Relaxed surfaces of TaCuNi2 (I4/mmm)

Miller indices refer to the conventional cell with roughly a = 3.7 Å, c = 7.3 Å. A slab's termination, or an adsorbate's site, needn't be the most stable one. Unless it was free, the lattice is the bulk crystal's, which may come from another functional.

A (112) slab (4 Cu, 8 Ni and 4 Ta atoms), relaxed in RPBE:
16
Lattice="4.5252 0 0 0 5.3461 0 0 0 21.3705" pbc="T T F"
Cu 1.62 0 7.319
Ni 3.856 1.316 7.462
Ni 3.856 4.03 7.462
Ta 1.565 2.673 7.599
Ta 0.04 0 9.473
Ni 2.246 1.342 9.637
Cu 4.465 2.673 9.648
Ni 2.246 4.004 9.637
Cu 3.006 0 11.722
Ni 0.7 1.331 11.733
Ni 0.7 4.015 11.733
Ta 2.906 2.673 11.897
Ta 1.382 0 13.771
Ni 3.615 1.357 13.908
Ni 3.615 3.989 13.908
Cu 1.327 2.673 14.052

A (112) slab with H added as an adsorbate (8 Cu, 1 H, 16 Ni and 8 Ta atoms), relaxed in RPBE with the first 16 atoms held:
33
Lattice="4.5252 5.3461 0 -4.5252 5.3461 0 0 0 21.3705" pbc="T T F"
Cu -2.906 5.346 6.069
Cu 1.62 5.346 6.069
Ni -0.669 1.316 6.212
Ni -0.669 4.03 6.212
Ni -0.669 6.662 6.212
Ni -0.669 9.376 6.212
Ta 1.565 2.673 6.349
Ta 1.565 8.019 6.349
Ta -4.485 5.346 8.223
Ta 0.04 5.346 8.223
Cu -0.06 2.673 8.398
Ni -2.279 4.004 8.387
Ni 2.246 4.004 8.387
Ni -2.279 6.688 8.387
Ni 2.246 6.688 8.387
Cu -0.06 8.019 8.398
Ni 0.692 1.334 10.477
Ni 0.689 4.021 10.505
Cu -1.541 5.346 10.459
Cu 3.009 5.346 10.461
Ni 0.689 6.671 10.505
Ni 0.692 9.358 10.477
Ta -1.626 2.664 10.641
Ta -1.626 8.028 10.641
Ta -3.166 5.346 12.51
Ni -0.906 4.019 12.645
Ta 1.415 5.346 12.551
Ni -0.906 6.673 12.645
Ni -0.898 1.35 12.656
Ni -0.898 9.342 12.656
Cu 1.352 2.661 12.797
Cu 1.352 8.031 12.797
H -0.268 5.346 13.648

A (112) slab with H added as an adsorbate (8 Cu, 1 H, 16 Ni and 8 Ta atoms), relaxed in RPBE with the first 16 atoms held:
33
Lattice="4.5252 5.3461 0 -4.5252 5.3461 0 0 0 21.3705" pbc="T T F"
Cu -2.906 5.346 6.069
Cu 1.62 5.346 6.069
Ni -0.669 1.316 6.212
Ni -0.669 4.03 6.212
Ni -0.669 6.662 6.212
Ni -0.669 9.376 6.212
Ta 1.565 2.673 6.349
Ta 1.565 8.019 6.349
Ta -4.485 5.346 8.223
Ta 0.04 5.346 8.223
Cu -0.06 2.673 8.398
Ni -2.279 4.004 8.387
Ni 2.246 4.004 8.387
Ni -2.279 6.688 8.387
Ni 2.246 6.688 8.387
Cu -0.06 8.019 8.398
Ni 0.695 1.329 10.483
Ni 0.682 4.02 10.506
Cu -1.552 5.346 10.455
Cu 2.997 5.346 10.465
Ni 0.682 6.672 10.506
Ni 0.695 9.363 10.483
Ta -1.626 2.662 10.631
Ta -1.626 8.03 10.631
Ta 1.422 5.346 12.549
Ni -0.89 1.346 12.639
Ni -0.881 4.025 12.638
Ta -3.129 5.346 12.554
Ni -0.881 6.668 12.638
Ni -0.89 9.346 12.639
Cu 1.339 2.674 12.78
Cu 1.339 8.018 12.78
H -1.355 5.346 13.675

A (112) slab with H added as an adsorbate (8 Cu, 1 H, 16 Ni and 8 Ta atoms), relaxed in RPBE with the first 16 atoms held:
33
Lattice="4.5252 5.3461 0 -4.5252 5.3461 0 0 0 21.3705" pbc="T T F"
Cu -2.906 5.346 6.069
Cu 1.62 5.346 6.069
Ni -0.669 1.316 6.212
Ni -0.669 4.03 6.212
Ni -0.669 6.662 6.212
Ni -0.669 9.376 6.212
Ta 1.565 2.673 6.349
Ta 1.565 8.019 6.349
Ta -4.485 5.346 8.223
Ta 0.04 5.346 8.223
Cu -0.06 2.673 8.398
Ni -2.279 4.004 8.387
Ni 2.246 4.004 8.387
Ni -2.279 6.688 8.387
Ni 2.246 6.688 8.387
Cu -0.06 8.019 8.398
Ni 0.687 1.333 10.484
Ni 0.687 4.008 10.493
Cu 3.012 5.349 10.474
Cu -1.521 5.351 10.454
Ni 0.692 6.682 10.472
Ni 0.692 9.366 10.48
Ta -1.633 8.018 10.649
Ta -1.631 2.673 10.652
Ta -3.13 5.361 12.527
Ta 1.397 5.357 12.503
Ni -0.914 4.033 12.642
Ni -0.879 6.706 12.646
Ni -0.908 1.351 12.696
Ni -0.914 9.326 12.651
Cu 1.345 8.033 12.81
Cu 1.336 2.687 12.874
H 0.45 1.276 13.743

A (112) slab with OH added as an adsorbate (8 Cu, 1 H, 16 Ni, 1 O and 8 Ta atoms), relaxed in RPBE with the first 16 atoms held:
34
Lattice="4.5252 5.3461 0 -4.5252 5.3461 0 0 0 21.3705" pbc="T T F"
Cu -2.906 5.346 6.069
Cu 1.62 5.346 6.069
Ni -0.669 1.316 6.212
Ni -0.669 4.03 6.212
Ni -0.669 6.662 6.212
Ni -0.669 9.376 6.212
Ta 1.565 2.673 6.349
Ta 1.565 8.019 6.349
Ta -4.485 5.346 8.223
Ta 0.04 5.346 8.223
Cu -0.06 2.673 8.398
Ni -2.279 4.004 8.387
Ni 2.246 4.004 8.387
Ni -2.279 6.688 8.387
Ni 2.246 6.688 8.387
Cu -0.06 8.019 8.398
Ni 0.684 1.331 10.467
Ni 0.696 4.038 10.504
Cu -1.542 5.348 10.452
Cu 2.961 5.348 10.507
Ni 0.701 6.65 10.512
Ni 0.686 9.364 10.468
Ta -1.622 2.676 10.596
Ta -1.622 8.021 10.593
Ta -3.161 5.35 12.497
Ni -0.897 1.379 12.612
Ni -0.907 4.003 12.584
Ni -0.906 6.695 12.579
Ni -0.905 9.327 12.612
Cu 1.342 2.668 12.729
Cu 1.335 8.036 12.73
Ta 1.418 5.356 12.902
O 1.221 5.362 14.794
H 0.625 5.754 15.447

A (112) slab (8 Cu, 16 Ni and 8 Ta atoms), relaxed in RPBE with the first 16 atoms held:
32
Lattice="4.5252 5.3461 0 -4.5252 5.3461 0 0 0 21.3705" pbc="T T F"
Cu -2.906 5.346 6.069
Cu 1.62 5.346 6.069
Ni -0.669 1.316 6.212
Ni -0.669 4.03 6.212
Ni -0.669 6.662 6.212
Ni -0.669 9.376 6.212
Ta 1.565 2.673 6.349
Ta 1.565 8.019 6.349
Ta -4.485 5.346 8.223
Ta 0.04 5.346 8.223
Cu -0.06 2.673 8.398
Ni -2.279 4.004 8.387
Ni 2.246 4.004 8.387
Ni -2.279 6.688 8.387
Ni 2.246 6.688 8.387
Cu -0.06 8.019 8.398
Ni 0.696 1.333 10.48
Ni 0.696 4.013 10.48
Cu -1.52 5.346 10.474
Cu 3.005 5.346 10.475
Ni 0.696 6.679 10.48
Ni 0.696 9.359 10.48
Ta -1.623 2.673 10.647
Ta -1.623 8.019 10.647
Ta -3.152 5.346 12.518
Ta 1.373 5.346 12.518
Ni -0.919 1.357 12.66
Ni -0.919 3.989 12.66
Ni -0.919 6.703 12.66
Ni -0.919 9.335 12.66
Cu 1.321 2.673 12.802
Cu 1.321 8.019 12.802
